Relaxed structures from a DFT study of these cases:
- tetrakis(dimethylamido)hafnium adsorbed on a full inhibitor layer of ethanol (bound by EtOH + OH* → C2H5O* + H2O; 3.4 per nm²) on amorphous MoO3 with 4.1 OH per nm² (a model of molybdenum's native oxide)
- the reaction [C2H5O]* + Hf(NMe2)4 → NMe2* + [C2H5O]Hf(NMe2)3 (Hf(NMe2)4 = tetrakis(dimethylamido)hafnium) at a full inhibitor layer of ethanol (bound by EtOH + OH* → C2H5O* + H2O; 3.4 per nm²) on amorphous MoO3 with 4.1 OH per nm² (a model of molybdenum's native oxide)
- the reaction O-H* + Hf(NMe2)4 → O-Hf(NMe2)3* + HNMe2 (Hf(NMe2)4 = tetrakis(dimethylamido)hafnium) at a full inhibitor layer of ethanol (bound by EtOH + OH* → C2H5O* + H2O; 3.4 per nm²) on amorphous MoO3 with 4.1 OH per nm² (a model of molybdenum's native oxide)
- tetrakis(dimethylamido)hafnium adsorbed on a full inhibitor layer of ethanol (bound by EtOH + OH* → C2H5O* + H2O; 3.4 per nm²), less one molecule per cell, on amorphous MoO3 with 4.1 OH per nm² (a model of molybdenum's native oxide)
- the reaction O-H* + Hf(NMe2)4 → O-Hf(NMe2)3* + HNMe2 (Hf(NMe2)4 = tetrakis(dimethylamido)hafnium) at a full inhibitor layer of ethanol (bound by EtOH + OH* → C2H5O* + H2O; 3.4 per nm²), less one molecule per cell, on amorphous MoO3 with 4.1 OH per nm² (a model of molybdenum's native oxide)
- the reaction [C2H5O]* + Hf(NMe2)4 → NMe2* + [C2H5O]Hf(NMe2)3 (Hf(NMe2)4 = tetrakis(dimethylamido)hafnium) at a full inhibitor layer of ethanol (bound by EtOH + OH* → C2H5O* + H2O; 3.4 per nm²), less one molecule per cell, on amorphous MoO3 with 4.1 OH per nm² (a model of molybdenum's native oxide)
- the reaction Hf(NMe2)4 → Hf(NMe2)3* + NMe2* (Hf(NMe2)4 = tetrakis(dimethylamido)hafnium) at a full inhibitor layer of ethanol (bound by EtOH + OH* → C2H5O* + H2O; 3.4 per nm²), less one molecule per cell, on amorphous MoO3 with 4.1 OH per nm² (a model of molybdenum's native oxide)

They can include metastable forms and reference structures, such as a clean host or a free molecule. Learned potentials proposed many of the starting structures, and made any amorphous part.

A slab (C18H50HfMo24N4O75), relaxed in r2SCAN+rVV10 with the first 43 atoms held:
172
Lattice="13 0 0 -6.5 11.2583 0 0 0 30" pbc="T T F"
O -2.151 4.494 6
O -0.95 9.185 7.229
O 8.567 1.091 7.396
Mo -2.117 4.834 7.626
O -1.539 6.527 7.747
O 6.435 5.624 7.984
O 9.152 5.327 8.115
O -0.499 4.087 8.322
O 10.257 3.019 8.43
O 5.813 8.746 8.506
O 2.169 2.164 8.592
O 3.189 4.625 8.637
Mo -1.074 8.255 8.609
O 0.763 7.199 8.722
Mo 8.963 1.84 8.828
O 2.924 8.847 8.979
O 7.749 3.328 9.081
Mo 7.602 5.463 9.164
O -2.623 8.65 9.317
O 4.824 2.537 9.488
Mo 2.947 3.269 9.6
O 0.022 9.267 9.84
O 9.829 0.616 9.915
O -0.38 1.605 9.937
O 7.693 7.056 9.885
Mo 1.635 8.255 9.87
Mo -0.291 3.282 9.985
O -5.095 9.765 10.029
O 7.378 1.193 10.089
Mo 6.277 8.704 10.109
O -2.503 11.09 10.23
Mo 6.331 2.698 10.397
O 1.331 3.843 10.587
O 6.424 4.612 10.554
O -1.199 6.78 10.633
O 5.244 7.024 10.683
O 5.21 9.742 10.908
Mo -3.538 9.984 10.949
O 9.081 5.018 10.977
O -1.529 3.874 11.064
O 2.178 7.141 11.236
O 3.85 4.557 11.278
O 2.118 9.838 11.312
O 3.016 2.054 11.44
Mo 9.037 0.244 11.621
O 9.085 2.461 11.703
Mo 4.884 5.782 11.895
O -2.743 8.565 11.972
O 5.964 2.447 12.054
Mo 9.682 4.044 12.285
Mo -1.507 7.232 12.255
O -4.083 10.898 12.351
O 7.016 8.301 12.521
O 10.326 0.188 12.68
O 0.155 7.786 12.71
O 7.553 0.522 12.823
O -2.104 5.723 12.944
O 6.158 5.185 13.047
Mo 2.757 1.711 13.126
O 0.853 1.98 13.114
O 3.9 6.661 13.11
Mo 1.95 7.157 13.229
O 4.555 0.751 13.547
O 11.066 3.003 13.53
O 8.616 4.378 13.642
Mo 6.285 1.195 13.931
O 3.32 3.122 13.852
O 1.444 5.752 14.025
Mo -0.582 2.136 14.302
Mo 7.1 8.347 14.251
O -1.768 8.011 14.391
O 2.223 8.386 14.361
O 6.59 2.838 14.587
Mo 6.77 4.786 14.838
O -4.485 9.202 14.764
H -2.173 10.705 14.782
O 11.94 0.568 14.948
O 7.295 6.665 14.916
O 2.29 0.798 14.967
O 5.673 9.152 15.001
O 6.542 0.237 15.296
O -0.077 3.058 15.626
O 5.301 4.902 15.616
H -1.478 5.619 15.562
O -2.325 10.371 15.691
H 3.362 6.217 15.838
Mo -2.098 8.366 16.048
H 10.095 4.77 16.164
H 3.004 3.903 16.309
O 3.334 10.37 16.263
C -2.166 5.532 16.409
H 1.522 9.468 16.354
Mo -4.146 11.025 16.412
O 7.85 4.44 16.451
O -2.925 6.772 16.544
Mo 5.121 10.356 16.544
H 1.973 6.826 16.729
O -5.847 10.641 16.71
C 3.025 6.515 16.837
O -0.611 8.299 16.846
H 1.593 11.14 16.918
C 2.097 10.174 16.954
H 5.282 1.583 17.052
H 1.488 4.335 17.091
H 3.622 7.371 17.15
C 2.564 4.205 17.271
O -3.504 9.244 17.332
H -0.894 4.289 17.57
O 11.548 0.589 17.668
O 2.753 0.816 17.677
C -1.429 5.232 17.688
O 5.271 9.14 17.704
N 3.171 5.422 17.763
H -0.695 6.01 17.899
H -0.348 10.746 17.933
H 2.694 3.377 17.977
H 8.319 7.691 18.001
C 5.602 1.562 18.096
Mo 7.382 3.928 18.143
H 0.161 1.741 18.16
O 6.936 2.138 18.164
C -4.202 8.587 18.408
H 2.863 8.777 18.421
C 2.292 9.7 18.374
H -2.123 5.146 18.525
C 5.649 0.154 18.63
C -0.572 1.096 18.658
H 4.935 2.2 18.68
O 5.98 4.798 18.707
H -4.985 9.269 18.746
H 1.309 9.504 18.805
H -1.87 11.052 18.765
H 1.223 6.725 18.991
H 2.798 10.455 18.979
H -0.031 0.26 19.119
H 11.066 2.675 19.219
O 8.692 4.189 19.186
H -2.438 7.6 19.151
C -3.237 8.245 19.519
H 6.16 0.127 19.594
Hf 4.015 5.368 19.643
C 11.626 1.864 19.686
H -2.793 9.148 19.942
C 1.071 6.507 20.048
H 0.152 5.908 20.144
H 6.841 7.967 20.128
H 10.92 1.206 20.196
H 2.283 2.914 20.254
H -3.761 7.71 20.313
H 4.741 9.074 20.331
H 3.493 1.624 20.358
H -0.701 2.293 20.431
H 6.979 6.217 20.368
N 5.015 6.985 20.462
N 2.207 5.815 20.605
H 0.878 7.457 20.576
N 4.224 3.592 20.671
C 6.437 7.109 20.683
H 3.278 8.144 20.721
C 3.185 2.593 20.78
H 5.863 2.275 20.949
C 4.355 8.204 20.883
H 6.188 3.981 21.31
C 5.427 3.198 21.366
H 6.661 7.284 21.748
H 2.911 2.417 21.832
C 2.005 5.555 22.011
H 4.523 8.395 21.955
H 1.113 4.931 22.183
H 5.231 3.004 22.431
H 2.868 5.046 22.439
H 1.843 6.492 22.567

A slab (C18H50HfMo24N4O75), relaxed in r2SCAN+rVV10 with the first 43 atoms held:
172
Lattice="13 0 0 -6.5 11.2583 0 0 0 30" pbc="T T F"
O -2.151 4.494 6
O -0.95 9.185 7.229
O 8.567 1.091 7.396
Mo -2.117 4.834 7.626
O -1.539 6.527 7.747
O 6.435 5.624 7.984
O 9.152 5.327 8.115
O -0.499 4.087 8.322
O 10.257 3.019 8.43
O 5.813 8.746 8.506
O 2.169 2.164 8.592
O 3.189 4.625 8.637
Mo -1.074 8.255 8.609
O 0.763 7.199 8.722
Mo 8.963 1.84 8.828
O 2.924 8.847 8.979
O 7.749 3.328 9.081
Mo 7.602 5.463 9.164
O -2.623 8.65 9.317
O 4.824 2.537 9.488
Mo 2.947 3.269 9.6
O 0.022 9.267 9.84
O 9.829 0.616 9.915
O -0.38 1.605 9.937
O 7.693 7.056 9.885
Mo 1.635 8.255 9.87
Mo -0.291 3.282 9.985
O -5.095 9.765 10.029
O 7.378 1.193 10.089
Mo 6.277 8.704 10.109
O -2.503 11.09 10.23
Mo 6.331 2.698 10.397
O 1.331 3.843 10.587
O 6.424 4.612 10.554
O -1.199 6.78 10.633
O 5.244 7.024 10.683
O 5.21 9.742 10.908
Mo -3.538 9.984 10.949
O 9.081 5.018 10.977
O -1.529 3.874 11.064
O 2.178 7.141 11.236
O 3.85 4.557 11.278
O 2.118 9.838 11.312
O 2.998 2.07 11.439
Mo 9.015 0.255 11.633
O 9.089 2.446 11.67
Mo 4.894 5.776 11.894
O 5.997 2.488 12.061
O -2.677 8.627 12.075
Mo -1.531 7.217 12.238
Mo 9.676 4.025 12.282
O 7.277 8.295 12.331
O -4.112 10.899 12.323
O 10.301 0.19 12.698
O 7.562 0.559 12.909
O 0.059 7.719 12.887
O -2.194 5.778 12.993
Mo 2.747 1.695 13.122
O 0.841 1.852 13.126
O 6.148 5.197 13.055
O 3.913 6.681 13.102
Mo 1.984 7.148 13.231
O 4.569 0.819 13.371
O 11.07 3.021 13.523
O 8.583 4.327 13.608
Mo 6.208 1.274 13.916
O 3.229 3.114 13.887
O 1.515 5.76 14.071
Mo 7.317 8.369 14.068
Mo -0.554 2.18 14.32
O 2.209 8.424 14.312
O 6.46 2.925 14.592
O -4.291 9.203 14.641
O 5.873 9.242 14.668
O 7.432 6.691 14.792
H 2.066 10.765 14.788
Mo 6.817 4.851 14.87
O 2.51 0.656 14.962
O 11.986 0.696 15.123
H 9.507 1.724 15.137
O 6.28 0.348 15.353
O 0.079 3.192 15.514
O 5.394 5.123 15.706
C 2.391 10.997 15.801
H -1.353 10.663 15.873
C 9.107 1.226 16.022
O -2.104 7.307 15.988
O 3.554 10.231 16.021
O -2.132 10.111 16.147
H -0.423 5.617 16.246
H 8.145 1.679 16.266
O 7.975 4.457 16.346
H 1.702 7.056 16.326
Mo 5.301 10.082 16.438
Mo -4.002 10.832 16.366
H 3.47 7.045 16.45
H 1.644 10.583 16.479
O -5.753 10.443 16.569
H 2.557 5.559 16.742
H 9.779 1.405 16.862
C 2.543 6.65 16.889
H -1.723 3.659 17.144
O -0.055 9.07 17.139
H -2.665 5.143 17.222
H 7.733 7.817 17.156
Mo -1.702 8.379 17.236
O 5.31 8.578 17.198
H 4.301 2.276 17.262
C -0.548 5.456 17.319
O -3.651 9.053 17.51
H -0.393 1.811 17.578
C -1.782 4.64 17.617
O 2.772 0.629 17.655
H 4.529 3.984 17.66
H 0.357 4.961 17.686
O 5.202 11.251 17.889
O 6.14 2.718 18.014
C 4.719 2.962 18
O -0.652 6.715 17.997
C -4.61 8.093 17.985
Mo 7.487 3.985 18.096
H 0.361 11.233 18.229
N 2.441 7.005 18.285
H -4.063 7.184 18.268
C -0.504 1.069 18.375
H 8.466 0.605 18.641
H 0.491 0.678 18.607
H 4.495 6.741 18.644
H -1.905 4.492 18.691
O 8.797 3.32 18.945
O 6.923 5.36 18.922
Hf 0.778 8.046 18.941
H 7.061 9.53 18.891
H -1.638 10.56 18.945
C 7.622 0.006 19.008
H 3.484 5.359 19.069
C 3.521 6.458 19.066
C 7.59 8.616 19.157
N -1.656 8.475 19.316
H 10.842 2.036 19.378
C 4.151 2.712 19.374
H 3.068 2.847 19.351
H 6.855 7.862 19.44
N 1.549 9.94 19.385
C 11.842 1.663 19.602
H 3.588 10.401 19.618
H 4.356 1.689 19.691
C -1.931 9.852 19.726
H 7.213 0.559 19.87
H -1.963 6.5 19.938
H -2.992 10.016 19.934
H -0.554 2.501 19.961
H -4.777 8.825 20.019
H 4.579 3.407 20.1
H 0.755 5.43 20.068
H 3.465 6.798 20.1
C 2.746 10.005 20.201
C -2.187 7.511 20.27
H 11.774 0.922 20.401
H -3.269 7.614 20.391
H 3.025 9.016 20.569
H -1.346 10.093 20.622
N 0.875 7.375 20.874
C 0.769 5.938 21.039
H 2.608 10.671 21.067
H -1.722 7.666 21.247
H 1.624 5.534 21.603
H -0.147 5.647 21.578
H 0.89 9.135 22.004
C 0.865 8.053 22.146
H -0.031 7.809 22.739
H 1.733 7.77 22.762

A slab (C18H50HfMo24N4O75), relaxed in r2SCAN+rVV10 with the first 43 atoms held:
172
Lattice="13 0 0 -6.5 11.2583 0 0 0 30" pbc="T T F"
O -2.151 4.494 6
O -0.95 9.185 7.229
O 8.567 1.091 7.396
Mo -2.117 4.834 7.626
O -1.539 6.527 7.747
O 6.435 5.624 7.984
O 9.152 5.327 8.115
O -0.499 4.087 8.322
O 10.257 3.019 8.43
O 5.813 8.746 8.506
O 2.169 2.164 8.592
O 3.189 4.625 8.637
Mo -1.074 8.255 8.609
O 0.763 7.199 8.722
Mo 8.963 1.84 8.828
O 2.924 8.847 8.979
O 7.749 3.328 9.081
Mo 7.602 5.463 9.164
O -2.623 8.65 9.317
O 4.824 2.537 9.488
Mo 2.947 3.269 9.6
O 0.022 9.267 9.84
O 9.829 0.616 9.915
O -0.38 1.605 9.937
O 7.693 7.056 9.885
Mo 1.635 8.255 9.87
Mo -0.291 3.282 9.985
O -5.095 9.765 10.029
O 7.378 1.193 10.089
Mo 6.277 8.704 10.109
O -2.503 11.09 10.23
Mo 6.331 2.698 10.397
O 1.331 3.843 10.587
O 6.424 4.612 10.554
O -1.199 6.78 10.633
O 5.244 7.024 10.683
O 5.21 9.742 10.908
Mo -3.538 9.984 10.949
O 9.081 5.018 10.977
O -1.529 3.874 11.064
O 2.178 7.141 11.236
O 3.85 4.557 11.278
O 2.118 9.838 11.312
O 3.001 2.068 11.436
Mo 9.013 0.257 11.631
O 9.085 2.448 11.676
Mo 4.894 5.775 11.896
O 5.993 2.487 12.061
O -2.683 8.622 12.073
Mo -1.533 7.216 12.238
Mo 9.674 4.029 12.287
O 7.271 8.305 12.349
O -4.108 10.894 12.327
O 10.298 0.195 12.697
O 7.553 0.554 12.9
O 0.056 7.731 12.879
O -2.187 5.772 12.994
Mo 2.733 1.691 13.115
O 0.821 1.814 13.083
O 6.141 5.195 13.064
O 3.911 6.682 13.102
Mo 1.985 7.16 13.221
O 4.558 0.835 13.389
O 11.07 3.017 13.524
O 8.585 4.338 13.614
Mo 6.209 1.277 13.913
O 3.178 3.119 13.886
O 1.499 5.778 14.062
Mo 7.305 8.379 14.086
Mo -0.552 2.157 14.296
O 2.204 8.449 14.288
O 6.485 2.921 14.592
O -4.302 9.206 14.668
O 5.86 9.249 14.688
O 7.396 6.698 14.808
H 2.082 10.803 14.764
Mo 6.806 4.851 14.886
O 2.474 0.656 14.96
O 11.981 0.69 15.129
H 9.52 1.752 15.156
O 6.285 0.351 15.351
O 0.132 3.169 15.462
O 5.377 5.073 15.722
C 2.387 11.018 15.787
O -2.115 7.42 15.907
H -1.361 10.728 15.895
C 9.111 1.244 16.03
H -0.454 5.713 16.044
O 3.538 10.237 16.02
O -2.136 10.2 16.225
H 8.153 1.7 16.279
H 1.71 7.191 16.275
O 7.965 4.498 16.373
H 3.474 7.121 16.419
H 1.623 10.603 16.444
Mo -4.031 10.871 16.391
H 2.527 5.628 16.491
Mo 5.282 10.093 16.451
O -5.773 10.447 16.592
H -1.755 3.71 16.834
C 2.533 6.688 16.785
H 9.782 1.404 16.875
H -2.679 5.189 17.062
C -0.561 5.482 17.106
H 7.727 7.875 17.142
Mo -1.699 8.414 17.216
O 5.281 8.595 17.226
O -0.05 9.098 17.162
C -1.786 4.651 17.382
H 0.353 4.974 17.428
H 4.575 2.988 17.494
O -3.651 9.093 17.537
H -0.457 1.844 17.559
O 2.69 0.71 17.656
H 4.966 1.286 17.767
O 11.666 0.015 17.892
O -0.664 6.697 17.865
C -4.614 8.121 17.978
O 6.496 2.55 18.142
Mo 7.51 4.095 18.149
C 5.086 2.293 18.168
N 2.415 6.843 18.214
H -4.07 7.201 18.231
H 0.514 11.15 18.338
C -0.571 1.116 18.369
H -1.87 4.428 18.445
H 0.426 0.75 18.629
H 4.452 6.561 18.626
H 8.671 0.413 18.688
H 3.484 5.094 18.664
O 6.637 5.383 18.834
C 3.468 6.167 18.919
Hf 0.786 7.92 18.895
H 7.067 9.538 18.924
O 8.889 3.81 19.097
H -1.548 10.487 19.056
C 1.31 11.112 19.082
C 7.588 8.613 19.165
H 10.745 2.096 19.31
N -1.646 8.387 19.298
H 6.844 7.857 19.423
N 1.666 9.753 19.397
C 11.737 1.723 19.568
H 3.497 2.183 19.591
C 4.566 2.395 19.582
H 3.729 10.108 19.625
H -2.024 6.387 19.793
C -1.882 9.745 19.788
H -0.673 2.565 19.938
H 0.686 5.264 19.92
H 7.477 0.403 19.979
H 4.73 3.398 19.98
H 3.348 6.272 19.997
H -4.779 8.79 20.033
H -2.94 9.935 19.989
H 5.073 1.675 20.228
C -2.205 7.383 20.193
C 2.877 9.712 20.195
H -3.28 7.518 20.334
H 11.641 0.99 20.371
H 3.115 8.69 20.495
H -1.306 9.91 20.707
N 0.852 7.175 20.796
C 0.698 5.737 20.909
H 2.78 10.326 21.104
H -1.725 7.456 21.173
H -0.237 5.457 21.421
H 1.528 5.287 21.474
H 0.935 8.895 21.983
C 0.865 7.811 22.09
H 1.72 7.474 22.696
H -0.041 7.584 22.674

A slab (C18H50HfMo24N4O75), relaxed in r2SCAN+rVV10 with the first 43 atoms held:
172
Lattice="13 0 0 -6.5 11.2583 0 0 0 30" pbc="T T F"
O -2.151 4.494 6
O -0.95 9.185 7.229
O 8.567 1.091 7.396
Mo -2.117 4.834 7.626
O -1.539 6.527 7.747
O 6.435 5.624 7.984
O 9.152 5.327 8.115
O -0.499 4.087 8.322
O 10.257 3.019 8.43
O 5.813 8.746 8.506
O 2.169 2.164 8.592
O 3.189 4.625 8.637
Mo -1.074 8.255 8.609
O 0.763 7.199 8.722
Mo 8.963 1.84 8.828
O 2.924 8.847 8.979
O 7.749 3.328 9.081
Mo 7.602 5.463 9.164
O -2.623 8.65 9.317
O 4.824 2.537 9.488
Mo 2.947 3.269 9.6
O 0.022 9.267 9.84
O 9.829 0.616 9.915
O -0.38 1.605 9.937
O 7.693 7.056 9.885
Mo 1.635 8.255 9.87
Mo -0.291 3.282 9.985
O -5.095 9.765 10.029
O 7.378 1.193 10.089
Mo 6.277 8.704 10.109
O -2.503 11.09 10.23
Mo 6.331 2.698 10.397
O 1.331 3.843 10.587
O 6.424 4.612 10.554
O -1.199 6.78 10.633
O 5.244 7.024 10.683
O 5.21 9.742 10.908
Mo -3.538 9.984 10.949
O 9.081 5.018 10.977
O -1.529 3.874 11.064
O 2.178 7.141 11.236
O 3.85 4.557 11.278
O 2.118 9.838 11.312
O 3.02 2.06 11.44
Mo 9.011 0.256 11.608
O 9.072 2.46 11.678
Mo 4.876 5.785 11.898
O -2.733 8.566 11.995
O 5.991 2.455 12.057
Mo 9.674 4.037 12.282
Mo -1.502 7.234 12.258
O -4.102 10.896 12.337
O 7.096 8.297 12.476
O 10.371 0.212 12.581
O 0.17 7.817 12.667
O 7.586 0.539 12.916
O -2.115 5.727 12.94
Mo 2.764 1.701 13.126
O 0.857 1.964 13.096
O 6.118 5.155 13.079
O 3.896 6.683 13.095
Mo 1.95 7.235 13.223
O 4.566 0.77 13.461
O 11.042 2.973 13.521
O 8.594 4.357 13.627
O 3.296 3.114 13.872
Mo 6.229 1.204 13.952
O 1.466 5.872 14.103
Mo 7.226 8.342 14.206
Mo -0.532 2.233 14.307
O 2.253 8.518 14.287
O -1.594 7.974 14.441
H 9.965 0.196 14.48
O 6.456 2.897 14.589
O -4.3 9.095 14.708
O 2.366 0.735 14.945
Mo 6.74 4.79 14.875
O 7.32 6.637 14.861
O 5.867 9.231 14.955
H 1.971 10.797 15.139
O 12.095 0.743 15.157
H 8.88 2.135 15.316
C 9.394 0.056 15.391
O 6.452 0.33 15.379
O 0.008 3.328 15.479
H 10.104 4.931 15.565
H -1.332 5.748 15.635
O 5.31 5.031 15.708
H 2.946 6.567 15.949
O -2.22 10.238 15.861
C 9.151 1.392 16.068
Mo -2.051 8.378 16.056
C -2.261 5.565 16.185
O 3.632 10.429 16.215
O 7.884 4.4 16.362
O -2.997 6.795 16.394
Mo -3.908 10.959 16.375
H 10.049 1.749 16.575
H 1.66 4.64 16.603
Mo 5.42 10.294 16.68
O -5.677 10.56 16.708
H 8.343 1.337 16.799
C 2.971 6.899 16.99
H 2.995 7.999 16.978
O -0.624 8.226 17.077
H 1.237 10.276 17.292
H -1.519 3.976 17.407
H 3.922 6.563 17.425
H 7.578 8.133 17.379
O -3.577 9.082 17.373
H -0.245 2.142 17.54
C -1.973 4.959 17.533
O 3.005 0.76 17.626
H 4.013 2.984 17.632
C 1.64 4.98 17.643
O 5.295 8.901 17.618
N 1.823 6.409 17.723
O 11.839 0.359 17.987
H -0.945 10.544 18.011
H 0.68 4.691 18.072
H 10.116 4.844 18.118
H -1.297 5.598 18.102
C -4.58 8.312 18.053
O 5.962 2.949 18.215
Mo 7.499 3.97 18.151
H 2.424 4.446 18.191
H -4.149 7.34 18.282
N 1.114 10.127 18.295
C -0.321 1.437 18.375
H 4.571 4.464 18.443
C 4.608 3.371 18.462
H 6.492 0.652 18.629
H 0.681 1.036 18.561
H 8.911 0.514 18.704
Hf 0.842 7.849 18.691
C -0.136 10.827 18.68
H 3.172 10.167 18.789
O 8.733 3.048 18.873
O 7.259 5.39 19.048
C 2.269 10.732 19
H -5.515 9.958 19.116
H -2.14 8.471 19.349
C -5.039 8.999 19.32
H 11.11 2.484 19.427
H 3.9 7.41 19.381
C -0.889 2.094 19.613
H -0.392 10.557 19.708
H 4.199 1.729 19.781
C 4.145 2.817 19.787
H 7.232 8.355 19.816
H -0.242 2.922 19.911
H -2.732 6.894 19.889
N -0.633 7.108 19.859
H 3.105 3.1 19.96
C -1.953 7.654 20.048
H -4.204 9.167 20.001
H 2.075 10.691 20.07
C 3.543 7.77 20.344
N 2.119 8.023 20.326
H 12.063 1.381 20.438
H -1.101 5.171 20.549
H 4.753 3.21 20.604
H 0.626 5.591 20.589
H 4.115 8.681 20.587
C -0.383 5.983 20.737
H 3.804 7.021 21.109
H -2.087 8.04 21.071
C 1.679 8.494 21.619
H 0.605 8.695 21.621
H -0.48 6.269 21.795
H 2.203 9.415 21.923
H 1.882 7.751 22.407

A slab (C16H43HfMo24N3O75), relaxed in r2SCAN+rVV10 with the first 43 atoms held:
162
Lattice="13 0 0 -6.5 11.2583 0 0 0 30" pbc="T T F"
O -2.151 4.494 6
O -0.95 9.185 7.229
O 8.567 1.091 7.396
Mo -2.117 4.834 7.626
O -1.539 6.527 7.747
O 6.435 5.624 7.984
O 9.152 5.327 8.115
O -0.499 4.087 8.322
O 10.257 3.019 8.43
O 5.813 8.746 8.506
O 2.169 2.164 8.592
O 3.189 4.625 8.637
Mo -1.074 8.255 8.609
O 0.763 7.199 8.722
Mo 8.963 1.84 8.828
O 2.924 8.847 8.979
O 7.749 3.328 9.081
Mo 7.602 5.463 9.164
O -2.623 8.65 9.317
O 4.824 2.537 9.488
Mo 2.947 3.269 9.6
O 0.022 9.267 9.84
O 9.829 0.616 9.915
O -0.38 1.605 9.937
O 7.693 7.056 9.885
Mo 1.635 8.255 9.87
Mo -0.291 3.282 9.985
O -5.095 9.765 10.029
O 7.378 1.193 10.089
Mo 6.277 8.704 10.109
O -2.503 11.09 10.23
Mo 6.331 2.698 10.397
O 1.331 3.843 10.587
O 6.424 4.612 10.554
O -1.199 6.78 10.633
O 5.244 7.024 10.683
O 5.21 9.742 10.908
Mo -3.538 9.984 10.949
O 9.081 5.018 10.977
O -1.529 3.874 11.064
O 2.178 7.141 11.236
O 3.85 4.557 11.278
O 2.118 9.838 11.312
O 3.013 2.052 11.422
Mo 9.009 0.254 11.622
O 9.066 2.457 11.708
Mo 4.873 5.788 11.892
O -2.721 8.576 11.995
O 5.99 2.478 12.063
Mo 9.673 4.045 12.293
Mo -1.496 7.237 12.254
O -4.105 10.889 12.339
O 7.13 8.295 12.418
O 10.323 0.198 12.655
O 0.17 7.815 12.681
O 7.546 0.51 12.909
O -2.11 5.729 12.933
O 0.819 1.895 13.033
Mo 2.725 1.692 13.103
O 6.141 5.169 13.052
O 3.906 6.686 13.097
Mo 1.964 7.242 13.238
O 4.558 0.793 13.437
O 11.047 3.002 13.543
O 8.603 4.394 13.634
Mo 6.214 1.228 13.928
O 3.23 3.111 13.855
O 1.472 5.892 14.127
Mo 7.226 8.362 14.15
Mo -0.528 2.21 14.288
O 2.259 8.531 14.294
O -1.623 7.949 14.442
O 6.521 2.934 14.581
H 9.653 0.364 14.681
O -4.292 9.079 14.682
O 7.258 6.672 14.834
O 5.868 9.289 14.846
O 2.346 0.722 14.915
Mo 6.712 4.805 14.858
O 12.058 0.761 15.186
O 6.391 0.419 15.393
O 0.138 3.291 15.403
H -1.396 5.72 15.386
H 1.812 10.838 15.541
O 5.239 5.024 15.615
C 9.266 0.087 15.662
H 10.108 4.858 15.762
O -2.226 10.232 15.812
H 8.449 2.009 16.108
Mo -2.026 8.392 16.052
C -2.137 5.533 16.168
O 3.638 10.382 16.214
Mo -3.927 10.944 16.344
O 7.813 4.584 16.387
H 2.497 6.049 16.48
O -2.847 6.759 16.5
C 9.149 1.303 16.559
Mo 5.411 10.217 16.633
H 10.112 1.805 16.674
O -5.665 10.503 16.672
H 2.465 7.774 16.87
O -0.528 8.299 17.014
H -1.045 3.997 17.135
C 2.678 6.773 17.282
C -1.48 4.958 17.399
O -3.528 9.062 17.355
H 8.773 1.033 17.547
H -0.24 1.985 17.469
H 3.743 6.762 17.541
H 7.643 8.093 17.497
O 5.35 8.765 17.479
O 2.962 0.749 17.596
H -0.646 5.581 17.741
H 4.747 3.096 17.787
O 11.862 0.215 18.004
H 5.327 1.432 17.95
C -4.48 8.303 18.115
Mo 7.395 4.5 18.231
H -2.196 4.82 18.205
H 1.898 4.396 18.287
C -0.371 1.356 18.356
C 5.293 2.407 18.441
H -4.015 7.351 18.37
N 1.844 6.496 18.451
O 6.668 2.834 18.556
O 6.28 5.707 18.636
H 0.623 1.014 18.665
Hf 0.571 8.002 18.733
C 2.1 5.194 19.018
H 7.441 0.383 19.108
H -5.388 9.981 19.142
H 10.937 2.427 19.167
O 8.785 4.688 19.188
H 3.323 10.82 19.216
H 3.151 5.1 19.324
H -2.127 6.654 19.291
N 1.586 9.627 19.322
C -4.868 9.051 19.37
H 3.605 9.083 19.393
H -0.354 10.472 19.377
C -1.067 2.101 19.473
C 0.684 10.721 19.646
H 3.64 1.991 19.719
H -0.487 2.987 19.738
C 2.954 9.905 19.693
C 4.671 2.332 19.812
H 1.47 5.031 19.894
H 7.463 8.422 19.96
H -3.983 9.281 19.968
H 4.677 3.313 20.29
C -1.814 6.853 20.316
H 11.837 1.468 20.356
H 5.219 1.631 20.445
N -0.566 7.594 20.351
H 0.693 10.949 20.723
H -1.736 5.884 20.829
H -2.622 7.417 20.801
H 3.048 10.043 20.782
C -0.242 8.012 21.703
H 0.698 8.565 21.723
H -1.031 8.652 22.123
H -0.138 7.145 22.37
